Relaxed structures: amorphous Hf54Al21Nb16Si9 oxide

A learned potential made each cell by melting and quenching, and DFT then relaxed it at 0 K.

A cell of the glass, with its volume free (Al7Hf18Nb5O65Si3), relaxed in r2SCAN+rVV10:
98
Lattice="10.5687 0 0 0 10.5687 0 0 0 10.5687" pbc="T T T"
Hf 7.969 3.117 0.04
O 3.437 3.823 0.309
O 9.178 4.821 0.334
Hf 10.516 0.921 0.417
Hf 5.568 0.149 0.749
Al 8.42 6.388 0.716
O 9.96 7.29 0.842
O 6.547 8.697 0.781
O 6.364 4.328 0.916
O 1.953 6.742 0.959
Hf 2.695 8.64 1.04
O 7.081 1.48 1.072
O 1.113 9.846 1.345
O 9.291 2.536 1.648
O 1.238 1.974 1.66
O 0.926 4.636 1.685
O 9.389 10.549 1.855
Hf 3.113 2.748 1.996
O 4.387 9.431 1.989
O 7.367 6.558 2.097
O 4.623 1.503 2.273
Nb 6.256 8.245 2.693
O 6.566 10.242 2.703
Hf 6.039 5.006 2.793
Hf 1.027 6.374 2.816
Hf 8.094 1.182 2.929
O 4.173 4.276 2.926
O 4.925 6.825 2.918
Hf 0.162 3.234 3.008
O 2.128 8.173 3.137
Hf 0.028 9.535 3.158
O 7.055 3.298 3.412
O 10.118 7.641 3.589
O 9.999 5.131 3.723
O 2.082 3.121 3.757
Hf 4.889 0.244 3.851
O 2.838 0.227 3.975
O 2.376 5.793 4.127
O 7.528 8.106 4.113
O 8.869 10.192 4.136
O 9.713 1.998 4.262
O 5.018 8.846 4.354
O 7.16 5.578 4.484
Hf 3.593 7.41 4.501
O 6.6 1.248 4.59
Nb 8.743 6.44 4.627
Al 3.31 4.212 4.686
Si 6.378 2.841 4.847
O 0.603 10.23 4.972
O 4.845 3.198 5.087
Al 8.253 9.367 5.535
O 4.526 5.892 5.565
Nb 2.406 10.452 5.737
Al 10.243 1.157 5.81
O 4.326 0.536 5.893
O 7.249 3.347 6.147
O 8.905 7.809 6.118
O 2.688 8.547 6.113
O 2.446 4.124 6.234
O 9.125 5.441 6.348
O 6.699 9.749 6.264
O 1.417 1.256 6.547
O 9.13 0.061 6.736
O 10.15 2.731 6.797
Al 8.83 3.806 6.867
Si 4.923 5.831 7.152
Nb 5.451 10.475 7.329
O 6.362 6.539 7.497
O 6.692 1.366 7.63
Hf 1.596 3.11 7.555
O 5.021 8.661 7.772
Al 6.509 3.134 7.867
O 5.157 4.35 7.887
O 3.611 6.437 7.914
Hf 8.429 6.73 7.889
O 3.18 10.396 8.035
Hf 3.058 8.284 8.324
O 3.321 2.37 8.386
O 8.043 3.976 8.449
O 7.875 8.62 8.414
Hf 8.29 0.034 8.571
O 10.207 6.839 8.913
O 1.002 4.277 9.046
Si 2.883 1.033 9.179
O 6.213 10.27 9.353
O 1.303 1.173 9.464
Hf 6.076 7.964 9.472
O 6.106 2.826 9.602
O 9.01 1.656 9.662
O 1.588 8.512 9.659
O 7.593 6.611 9.799
O 9.749 9.853 9.784
Nb 4.962 4.369 10.028
Al 10.439 8.285 9.97
O 5.071 6.164 10.098
O 4.085 8.505 10.083
Hf 0.523 5.481 10.435
O 3.741 0.737 10.514

A cell of the glass, with its volume free (Al7Hf18Nb5O65Si3), relaxed in r2SCAN+rVV10:
98
Lattice="10.8062 0 0 0 10.8062 0 0 0 10.8062" pbc="T T T"
Al 5.587 6.177 0.048
O 2.467 1.613 0.117
O 9.659 1.705 0.223
O 7.31 5.936 0.27
O 7.414 3.086 0.582
O 2.512 5.186 0.593
O 1.373 7.613 0.629
Si 5.921 2.433 0.829
O 1.017 10.348 0.841
O 6.177 9.097 1.001
Nb 10.654 8.734 1.063
O 4.416 6.855 1.22
Hf 8.494 4.584 1.414
O 6.455 1.134 1.676
O 4.995 3.502 1.736
O 10.342 5.485 1.766
Hf 8.45 1.317 1.928
O 9.411 3.059 2.416
O 9.687 7.83 2.438
Al 1.921 10.605 2.37
Hf 3.138 5.687 2.524
O 9.287 10.375 2.48
Hf 5.123 8.738 2.661
O 2.095 3.969 2.906
O 0.816 9.322 2.986
O 3.313 9.735 2.974
O 7.298 4.399 3.109
O 1.477 6.563 3.194
O 1.665 1.244 3.252
Al 10.522 6.452 3.328
Al 5.624 3.842 3.375
O 3.727 7.38 3.616
O 6.122 7.492 3.843
O 4.566 5.105 3.891
O 8.099 1.568 4
Nb 9.809 9.351 4.036
O 6.154 10.009 3.965
Nb 1.591 2.81 4.235
Hf 2.09 8.256 4.306
Hf 8.793 3.487 4.365
O 9.376 5.626 4.399
O 5.618 2.573 4.513
O 10.701 3.321 4.837
O 0.074 7.78 4.774
Hf 6.4 0.907 5.045
O 8.47 8.395 4.983
O 10.497 10.621 5.132
Al 6.66 8.623 5.172
O 3.071 3.312 5.305
Hf 4.748 6.512 5.392
O 4.737 8.601 5.838
O 2.525 6.871 5.876
O 4.523 0.622 6.137
O 1.463 1.649 6.146
O 8.05 4.295 6.092
Hf 8.653 6.514 6.117
O 1.939 9.399 6.143
O 6.756 7.004 6.173
O 6.988 9.939 6.396
O 7.46 1.503 6.742
Hf 3.295 2.08 6.801
Hf 0.651 0.041 6.945
O 4.679 5.362 6.936
Nb 4.004 9.726 7.163
Si 7.843 0.089 7.398
O 10.056 7.499 7.37
Hf 1.389 7.573 7.38
O 9.447 10.473 7.383
Si 7.94 3.981 7.694
O 2.703 0.335 7.962
O 8.392 5.534 8.106
O 9.137 2.988 8.21
O 3.152 8.294 8.196
O 6.509 3.644 8.263
Al 4.97 4.412 8.308
O 3.546 3.261 8.412
O 5.138 10.015 8.527
O 0.732 9.354 8.596
O 0.447 1.196 8.812
Hf 9.466 8.973 8.857
O 7.677 10.436 8.963
O 1.642 6.468 9.067
O 7.793 7.853 9.21
Nb 10.33 2.631 9.632
Al 8.517 6.256 9.737
O 5.192 7.462 9.691
Hf 2.009 0.028 9.925
O 1.08 3.726 9.945
Hf 6.334 9.105 9.881
O 4.706 4.945 9.974
Hf 3.149 7.522 10.178
O 9.515 4.656 10.316
O 9.995 7.204 10.269
O 4.965 2.195 10.392
Hf 3.26 3.379 10.478
O 3.269 9.426 10.564
O 9.527 9.657 10.723
Hf 0.564 5.634 10.754

A cell of the glass, with its volume free (Al7Hf18Nb5O65Si3), relaxed in r2SCAN+rVV10:
98
Lattice="10.6819 0 0 0 10.6819 0 0 0 10.6819" pbc="T T T"
O 1.233 0.69 0.081
O 3.973 1.575 0.058
O 8.96 2.878 0.231
Si 7.705 1.923 0.69
O 8.079 8.867 0.817
O 3.351 10.066 1.042
O 6.364 2.736 1.087
O 6.074 10.352 1.192
Al 4.626 0.605 1.374
Hf 1.581 4.816 1.441
Nb 9.783 7.59 1.461
O 0.666 3.136 1.641
O 10.334 5.645 1.725
O 3.646 7.197 1.659
O 3.704 4.232 1.818
O 0.892 7.982 1.946
O 8.204 1.046 1.995
O 8.168 6.658 2.296
Nb 5.382 3.744 2.468
O 5.764 5.662 2.468
Hf 2.587 8.849 2.491
Hf 7.638 9.783 2.528
O 4.845 1.67 2.835
O 9.409 8.922 3.037
O 8.019 3.463 3.13
O 1.934 5.398 3.325
Hf 9.131 5.176 3.43
Al 6.76 6.819 3.391
O 6.352 8.564 3.416
O 4.079 10.101 3.471
Hf 3.897 5.904 3.632
O 1.307 9.872 3.714
O 10.451 1.345 3.851
Nb 8.727 1.851 3.969
Si 4.163 0.926 4.135
O 3.31 7.824 4.098
O 4.965 3.959 4.21
O 10.332 6.675 4.225
O 2.749 1.507 4.503
O 7.959 0.029 4.573
Al 1.22 0.7 4.732
O 7.717 6.017 4.711
Hf 10.658 8.609 4.731
O 10.287 4.111 4.769
O 5.404 6.799 4.839
Hf 4.845 8.839 4.976
Hf 1.074 5.567 5.185
O 5.116 0.521 5.39
O 3.115 5.428 5.506
O 8.489 2.431 5.663
O 1.353 7.511 5.8
Al 6.761 6.636 6.119
O 0.925 10.058 6.12
O 0.794 1.708 6.211
O 6.579 8.59 6.205
O 9.307 8.552 6.272
Nb 8.008 9.984 6.546
O 3.752 9.311 6.691
Hf 10.097 3.09 6.762
O 0.6 4.712 6.992
O 9.488 0.318 7.129
Al 3.87 5.443 7.056
O 5.572 5.729 7.21
Si 0.441 0.527 7.404
O 6.896 0.634 7.434
Hf 4.76 0.487 7.472
O 7.847 6.463 7.517
Hf 2.002 8.454 7.5
O 3.125 4.125 7.951
O 8.605 3.144 8.117
O 3.057 6.682 8.069
O 5.336 2.373 8.156
O 0.511 7.09 8.213
O 3.084 1.172 8.382
O 0.211 1.855 8.468
Al 7.098 2.215 8.506
O 1.171 10.132 8.465
Hf 9.275 7.469 8.58
O 8.057 9.124 8.558
Hf 1.492 5.219 8.785
Hf 6.475 5.845 9.068
O 5.016 10.202 9.181
Hf 4.074 3.239 9.518
O 6.867 3.907 9.495
Al 8.715 4.193 9.644
O 10.498 4.368 9.572
O 2.815 8.738 9.55
O 8.397 5.972 9.825
Nb 2.691 -0.001 9.889
O 4.62 5.224 9.916
O 5.789 7.633 9.921
O 7.394 1.079 9.986
Hf 6.716 9.534 10.055
O 2.114 3.582 10.184
Hf 3.757 7.087 10.354
O 10.088 7.927 10.385
Hf 0.372 2.487 10.468
O 1.973 6.118 10.557

A cell of the glass, with its volume free (Al6Hf18Nb6O66Si3), relaxed in r2SCAN+rVV10:
99
Lattice="10.5477 0 0 0 10.5477 0 0 0 10.5477" pbc="T T T"
O 2.366 9.4 0.074
O 5.952 4.096 0.218
O 6.022 1.029 0.345
O 3.905 2.086 0.431
O 6.187 6.725 0.418
Si 7.445 0.299 0.587
O 8.569 1.486 0.705
Nb 2.194 2.778 0.753
O 0.669 6.134 0.874
Hf 4.216 10.431 0.877
O 0.363 2.172 1.132
Hf 2.433 7.47 1.143
Hf 7.448 4.986 1.405
O 3.937 6.006 1.415
Nb 0.741 10.305 1.602
O 2.356 0.727 1.748
O 9.324 4.333 1.936
O 4.007 8.578 1.882
O 7.304 9.964 1.915
O 0.984 8.604 2.117
O 2.41 3.924 2.193
Hf 5.58 7.281 2.359
Hf 9.313 2.392 2.634
O 7.712 6.745 2.589
Hf 0.46 5.121 2.685
O 4.831 0.451 2.83
O 7.382 3.06 2.763
O 10.001 0.312 2.866
O 5.843 5.297 2.881
O 2.107 6.352 3.062
Hf 3.907 4.877 3.307
Al 6.352 10.278 3.323
O 4.707 3.036 3.607
O 0.475 3.323 3.584
O 6.111 8.634 3.881
O 10.23 6.178 4.114
Al 4.116 1.413 4.154
O 4.239 6.911 4.166
O 7.14 0.785 4.45
O 2.41 1.315 4.539
Hf 8.319 6.753 4.458
O 9.296 2.019 4.64
Hf 6.607 2.978 4.63
O 8.93 8.579 4.604
O 1.839 8.739 4.713
Nb 2.106 6.947 4.949
O 8.092 4.576 5.018
Hf 9.081 10.477 4.961
O 2.937 4.824 5.126
Hf 0.716 2.371 5.296
O 4.152 10.044 5.371
Al 2.165 10.313 5.451
Hf 5.085 8.15 5.593
O 0.416 0.352 5.68
O 4.98 1.896 5.708
O 5.488 4.473 5.935
O 6.668 6.879 5.893
O 0.961 6.564 6.35
Si 8.593 4.047 6.506
O 7.723 2.64 6.551
O 3.336 7.507 6.55
O 10.181 3.717 6.655
O 1.99 2.984 6.77
Nb 3.802 3.917 6.825
O 8.402 10.259 6.823
O 2.583 0.117 7.172
Hf 4.627 0.526 7.205
Al 6.351 5.569 7.177
O 5.613 9.228 7.449
Al 7.932 1.227 7.583
O 7.971 5.047 7.58
O 2.819 5.176 7.799
O 4 2.37 8.036
Hf 1.921 7.115 8.034
O 0.974 9.002 8.17
O 6.332 1.273 8.281
O 8.1 8.001 8.251
Hf 0.96 3.918 8.393
O 5.226 4.378 8.39
O 5.588 6.743 8.388
O 9.322 1.048 8.612
Hf 9.451 9.398 8.727
O 0.412 5.891 8.863
Nb 6.422 8.378 9.005
Nb 1.994 10.514 9.028
O 3.872 0.222 9.25
O 1.472 1.768 9.333
O 10.045 3.432 9.509
Hf 5.346 2.531 9.584
O 3.051 6.989 9.754
O 7.787 9.828 9.897
O 2.38 4.103 10.031
Hf 4.723 5.702 10.007
Al 10.002 1.776 10.083
O 10.041 7.989 10.066
Si 10.075 6.392 10.217
O 5.368 9.101 10.341
O 0.083 10.488 10.319
O 8.646 5.745 10.502

A cell of the glass, with its volume free (Al8Hf18Nb6O69Si3), relaxed in r2SCAN+rVV10:
104
Lattice="10.7549 0 0 0 10.7549 0 0 0 10.7549" pbc="T T T"
Nb 0.842 8.57 0.02
O 2.273 7.436 0.089
O 7.061 3.665 0.261
O 0.134 3.974 0.336
O 2.073 10.138 0.509
O 4.967 7.048 0.693
Nb 8.858 7.582 0.972
O 10.222 9.633 0.955
Hf 9.68 0.775 1.147
O 6.179 1.482 1.142
O 7.545 6.382 1.291
O 10.732 7.106 1.45
O 5.986 9.496 1.376
O 2.229 3.26 1.599
O 9.067 2.806 1.686
O 5.054 3.997 1.893
O 0.594 1.238 2.126
O 3.868 1.13 2.174
Hf 7.036 3.057 2.3
Hf 5.652 6.03 2.292
O 8.257 0.242 2.364
Al 3.751 2.889 2.357
Nb 5.683 0.116 2.499
Hf 0.367 3.495 2.486
O 8.632 8.392 2.638
Hf 2.266 10.663 2.568
O 9.722 5.08 2.991
Al 0.218 6.332 3.056
O 3.801 6.312 3.242
O 1.964 8.73 3.25
O 6.983 4.893 3.285
O 1.489 5.145 3.29
O 4.206 9.837 3.281
O 5.941 1.915 3.589
O 5.981 7.393 3.872
Nb 8.61 9.781 3.954
O 3.38 3.167 4.052
Al 8.496 4.699 4.185
Hf 3.914 8.111 4.206
O 6.734 10.349 4.162
O 0.009 2.867 4.27
O 8.065 2.979 4.255
O 10.591 9.989 4.294
O 2.151 0.71 4.483
O 10.674 7.238 4.522
Hf 3.07 5.032 4.719
Al 0.942 8.667 4.801
O 8.881 0.746 4.95
Hf 0.194 1.201 5.243
Nb 7.053 1.529 5.182
O 8.234 8.412 5.295
O 8.44 5.813 5.546
O 2.462 8.299 5.624
O 5.154 0.846 5.731
Hf 3.414 1.876 5.742
O 4.329 6.497 5.773
Hf 6.522 7.238 5.792
O 1.68 5.249 6.049
Al 9.563 7.242 5.985
O 4.307 3.844 6.223
O 5.262 8.729 6.231
O 1.63 2.465 6.333
O 6.744 2.92 6.523
O 10.713 8.482 6.656
O 7.324 0.35 6.767
O 0.877 0.102 6.914
O 9.949 2.004 7.058
Si 5.642 3.985 7.143
O 6.485 5.45 7.095
O 10.252 5.851 7.258
Hf 3.504 7.732 7.319
Si 1.106 5.495 7.518
O 8.23 7.367 7.558
Hf 5.382 10.61 7.563
Si 0.137 9.705 7.712
O 3.765 1.297 7.759
Al 0.737 2.455 7.795
O 3.468 9.618 7.843
Nb 8.425 5.376 7.89
Hf 8.405 1.329 8.168
O 1.976 6.682 8.159
O 9.372 10.109 8.287
O 8.495 3.528 8.414
O 1.022 4.131 8.431
O 6.649 9.225 8.507
O 5.405 3.804 8.699
Al 8.386 8.664 8.821
O 6.492 1.284 8.919
O 4.55 7.38 9.04
O 1.119 9.506 9.018
Hf 2.793 0.25 9.299
O 1.274 1.72 9.284
O 8.676 5.659 9.672
O 9.994 7.929 9.813
O 4.672 10.383 9.856
O 9.162 1.618 10.086
Hf 5.516 2.459 10.155
O 3.282 4.872 10.178
Hf 2.028 3.439 10.348
Al 3.668 6.515 10.333
Hf 5.673 8.727 10.257
O 3.567 2.041 10.35
Hf 8.98 3.69 10.49
O 7.751 8.584 10.498

A cell of the glass, with its volume free (Al7Hf18Nb5O65Si3), relaxed in r2SCAN+rVV10:
98
Lattice="10.4931 0 0 0 10.4931 0 0 0 10.4931" pbc="T T T"
O 0.109 4.943 0.001
O 4.618 5 0.069
Hf 6.015 6.812 0.147
O 4.019 2.374 0.333
O 1.198 10.168 0.396
O 1.735 6.987 0.534
O 9.582 1.418 0.858
Hf 7.842 2.845 1.085
Al 6.447 9.927 1.096
O 2.176 4.419 1.228
Nb 3.215 6.047 1.259
O 9.402 6.737 1.273
O 6.961 1.059 1.542
O 6.952 8.136 1.485
O 1.29 2.242 1.556
O 9.499 9.513 1.706
O 6.631 4.616 1.914
O 4.832 6.905 1.909
O 3.049 0.547 2.004
O 9.354 4.033 2.115
Hf 0.341 5.486 2.057
Hf 0.475 0.465 2.201
Hf 3.136 2.722 2.197
Al 8.764 8.019 2.285
O 5.58 9.906 2.768
O 4.003 4.48 2.906
O 2.136 6.263 2.999
Al 3.873 10.106 3.212
Al 6.618 1.065 3.282
O 7.521 2.656 3.346
O 3.295 8.494 3.385
O 5.132 2.216 3.496
Nb 5.996 4.193 3.536
O 10.123 7.345 3.575
Hf 5.656 7.767 3.559
O 9.945 1.574 3.701
O 0.64 4.384 3.843
O 7.771 7.697 3.785
O 0.688 9.836 3.846
Hf 9.317 3.448 4.117
O 7.766 0.049 4.201
O 2.654 2.57 4.155
O 5.548 5.947 4.253
Hf 1.566 7.972 4.309
O 7.617 4.643 4.65
Hf 2.596 4.667 4.59
O 4.036 0.249 4.804
Si 8.912 7.447 4.996
Nb 9.52 0.152 5.054
Al 4.054 2.003 5.203
O 5.006 8.356 5.398
O 4.398 3.905 5.637
O 9.61 6.084 5.61
O 1.8 6.247 5.575
O 9.522 8.821 5.637
O 1.971 8.903 5.995
O 0.276 1.003 6.206
O 5.585 2.052 6.239
O 9.418 3.658 6.235
O 7.586 7.251 6.209
O 8.294 1.106 6.314
O 1.836 3.757 6.33
Hf 3.601 9.712 6.539
Hf 7.896 5.208 6.563
Al 6.634 0.805 6.821
O 3.207 1.245 6.808
Hf 0.528 5.195 6.9
Si 5.422 3.682 7.004
Hf 5.739 7.471 7.05
O 5.806 5.446 7.093
O 5.691 9.834 7.311
Hf 1.477 2.021 7.376
O 7.082 3.519 7.406
O 3.743 7.623 7.608
Hf 8.778 2.387 7.951
O 9.267 5.611 8.048
O 0.312 3.476 8.28
O 1.364 6.394 8.342
O 4.544 3.442 8.378
O 7.132 1.022 8.481
O 2.71 9.636 8.739
O 10.096 1.033 8.805
Nb 2.502 7.709 9.031
O 6.209 8.001 8.973
Al 6.334 9.934 9.039
O 2.001 1.864 9.366
O 9.997 8.158 9.44
O 8.826 3.178 9.822
Nb 9.504 6.356 9.799
Si 4.906 3.477 9.974
O 7.674 5.981 10.012
O 3.957 7.269 10.151
O 7.668 9.78 10.21
Hf 9.64 10.047 10.15
Hf 0.32 2.829 10.287
O 6.407 3.129 10.264
Hf 3.026 0.453 10.356
O 5.07 10.156 10.354
